Relaxed crystal structures

Ba2Sn (Pnma), relaxed in r2SCAN+rVV10:
{"group": "Pnma", "cell": {"a": 8.657, "b": 5.651, "c": 10.603}, "sites": [["Ba", "4c", 0.0201, 0.25, 0.1813], ["Ba", "4c", 0.1574, 0.25, 0.5796], ["Sn", "4c", 0.2481, 0.25, 0.898]]}

BaMgSn (P4/nmm), relaxed in r2SCAN+rVV10:
{"group": "P4/nmm", "origin": 2, "cell": {"a": 4.915, "c": 8.125}, "sites": [["Mg", "2a", 0.75, 0.25, 0], ["Ba", "2c", 0.25, 0.25, 0.6668], ["Sn", "2c", 0.25, 0.25, 0.2117]]}

SrMgSn (Pnma), relaxed in r2SCAN+rVV10:
{"group": "Pnma", "cell": {"a": 8.172, "b": 4.877, "c": 8.802}, "sites": [["Sr", "4c", 0.0103, 0.25, 0.1901], ["Mg", "4c", 0.1485, 0.25, 0.5685], ["Sn", "4c", 0.279, 0.25, 0.8937]]}

LiYSn (P63mc), relaxed in r2SCAN+rVV10:
{"group": "P6_3mc", "cell": {"a": 4.662, "c": 7.334}, "sites": [["Y", "2a", 0, 0, 0], ["Sn", "2b", "1/3", "2/3", 0.261], ["Li", "2b", "1/3", "2/3", 0.7284]]}

BaCaSn (P4/nmm), relaxed in r2SCAN+rVV10:
{"group": "P4/nmm", "origin": 2, "cell": {"a": 5.241, "c": 8.373}, "sites": [["Ca", "2a", 0.75, 0.25, 0], ["Ba", "2c", 0.25, 0.25, 0.6444], ["Sn", "2c", 0.25, 0.25, 0.2247]]}

BaSrSn (P4/nmm), relaxed in r2SCAN+rVV10:
{"group": "P4/nmm", "origin": 2, "cell": {"a": 5.403, "c": 8.613}, "sites": [["Sr", "2a", 0.75, 0.25, 0], ["Ba", "2c", 0.25, 0.25, 0.6354], ["Sn", "2c", 0.25, 0.25, 0.2355]]}

LiYMg2Sn2 (P-3m1), relaxed in r2SCAN:
{"group": "P-3m1", "cell": {"a": 4.731, "c": 7.225}, "sites": [["Y", "1a", 0, 0, 0], ["Li", "1b", 0, 0, 0.5], ["Mg", "2d", "1/3", "2/3", 0.6575], ["Sn", "2d", "1/3", "2/3", 0.2374]]}

LiSc2AuSn2 (P-4m2), relaxed in r2SCAN+rVV10:
{"group": "P-4m2", "cell": {"a": 4.492, "c": 6.43}, "sites": [["Au", "1a", 0, 0, 0], ["Li", "1c", 0.5, 0.5, 0.5], ["Sn", "2g", 0, 0.5, 0.2669], ["Sc", "2g", 0, 0.5, 0.7543]]}

LiSc2AuSn2 (P-4m2), relaxed in r2SCAN+rVV10:
{"group": "P-4m2", "cell": {"a": 4.532, "c": 6.332}, "sites": [["Au", "1a", 0, 0, 0], ["Li", "1d", 0, 0, 0.5], ["Sn", "2g", 0, 0.5, 0.2683], ["Sc", "2g", 0, 0.5, 0.7513]]}

YScAu2Sn2 (P-4m2), relaxed in r2SCAN+rVV10:
{"group": "P-4m2", "cell": {"a": 4.638, "c": 6.559}, "sites": [["Sc", "1a", 0, 0, 0], ["Y", "1c", 0.5, 0.5, 0.5], ["Sn", "1b", 0.5, 0.5, 0], ["Sn", "1d", 0, 0, 0.5], ["Au", "2g", 0, 0.5, 0.2378]]}

SrCaSn (P4/nmm), relaxed in r2SCAN+rVV10:
{"group": "P4/nmm", "origin": 2, "cell": {"a": 5.089, "c": 8.243}, "sites": [["Ca", "2a", 0.75, 0.25, 0], ["Sr", "2c", 0.25, 0.25, 0.6407], ["Sn", "2c", 0.25, 0.25, 0.236]]}

BaSrCa2Sn2 (P4mm), relaxed in r2SCAN+rVV10:
{"group": "P4mm", "cell": {"a": 5.176, "c": 8.291}, "sites": [["Ca", "2c", 0.5, 0, 0], ["Sn", "1a", 0, 0, 0.2278], ["Ba", "1a", 0, 0, 0.6427], ["Sn", "1b", 0.5, 0.5, 0.7682], ["Sr", "1b", 0.5, 0.5, 0.357]]}

Sr2CaMgSn2 (P-4m2), relaxed in r2SCAN:
{"group": "P-4m2", "cell": {"a": 4.936, "c": 8.141}, "sites": [["Mg", "1a", 0, 0, 0], ["Ca", "1b", 0.5, 0.5, 0], ["Sn", "2g", 0, 0.5, 0.2328], ["Sr", "2g", 0, 0.5, 0.653]]}

Sr2CaMgSn2 (P-4m2), relaxed in r2SCAN+rVV10:
{"group": "P-4m2", "cell": {"a": 4.913, "c": 8.107}, "sites": [["Mg", "1a", 0, 0, 0], ["Ca", "1b", 0.5, 0.5, 0], ["Sn", "2g", 0, 0.5, 0.2335], ["Sr", "2g", 0, 0.5, 0.6529]]}

SrCa2MgSn2 (Pmm2), relaxed in r2SCAN:
{"group": "Pmm2", "cell": {"a": 4.875, "b": 4.852, "c": 8.044}, "sites": [["Mg", "1a", 0, 0, 0], ["Ca", "1d", 0.5, 0.5, 0.0007], ["Sn", "1b", 0, 0.5, 0.2364], ["Sr", "1b", 0, 0.5, 0.6497], ["Sn", "1c", 0.5, 0, 0.7593], ["Ca", "1c", 0.5, 0, 0.349]]}

Sr2CaMgSn2 (P42/nmc), relaxed in r2SCAN+rVV10:
{"group": "P4_2/nmc", "origin": 1, "cell": {"a": 4.916, "c": 16.19}, "sites": [["Mg", "2a", 0, 0, 0], ["Ca", "2b", 0, 0, 0.5], ["Sn", "4d", 0, 0.5, 0.1167], ["Sr", "4d", 0, 0.5, 0.3265]]}
